Relaxed surfaces of ZnInRhPd (F-43m)

Miller indices refer to the conventional cell with roughly a = 6.2 Å. A slab's termination, or an adsorbate's site, needn't be the most stable one. Unless it was free, the lattice is the bulk crystal's, which may come from another functional.

A (110) slab (4 In, 4 Pd, 4 Rh and 4 Zn atoms), relaxed in RPBE:
16
Lattice="4.5131 0 0 0 6.3825 0 0 0 21.1097" pbc="T T F"
In 0 3.153 6.91
Zn 0 0.038 7.143
Rh 2.257 1.608 7.341
Pd 2.257 4.777 7.289
Pd 0 1.615 9.41
Zn 2.257 3.182 9.448
Rh 0 4.772 9.37
In 2.257 0.002 9.491
In 0 3.193 11.619
Rh 2.257 1.581 11.739
Pd 2.257 4.806 11.699
Zn 0 6.374 11.662
Pd 0 1.586 13.82
Rh 0 4.799 13.769
Zn 2.257 3.229 13.966
In 2.257 6.344 14.199

A (110) slab with H added as an adsorbate (1 H, 8 In, 8 Pd, 8 Rh and 8 Zn atoms), relaxed in RPBE with the first 16 atoms held:
33
Lattice="4.5131 6.3825 0 -4.5131 6.3825 0 0 0 21.1097" pbc="T T F"
In 0 3.153 5.66
In 0 9.535 5.66
Zn 0 0.038 5.893
Zn 0 6.421 5.893
Pd -2.257 4.777 6.039
Pd 2.257 4.777 6.039
Rh -2.257 7.991 6.091
Rh 2.257 7.991 6.091
Rh 0 4.772 8.12
Rh 0 11.155 8.12
Pd 0 1.615 8.16
In -2.257 6.385 8.241
In 2.257 6.385 8.241
Pd 0 7.998 8.16
Zn -2.257 9.565 8.198
Zn 2.257 9.565 8.198
Zn -0.003 0.024 10.434
In -0.005 3.182 10.375
Pd -2.25 4.813 10.444
Pd 2.248 4.805 10.441
Zn 0 6.357 10.404
In 0 9.581 10.373
Rh -2.254 7.955 10.491
Rh 2.248 7.95 10.494
Rh -0.012 11.213 12.503
Rh -0.023 4.692 12.601
Pd -0.015 7.928 12.55
Pd -0.022 1.672 12.674
Zn -2.215 9.617 12.713
Zn 2.193 9.614 12.71
In -2.271 6.338 12.979
In 2.239 6.328 12.974
H 0.192 3.311 13.632
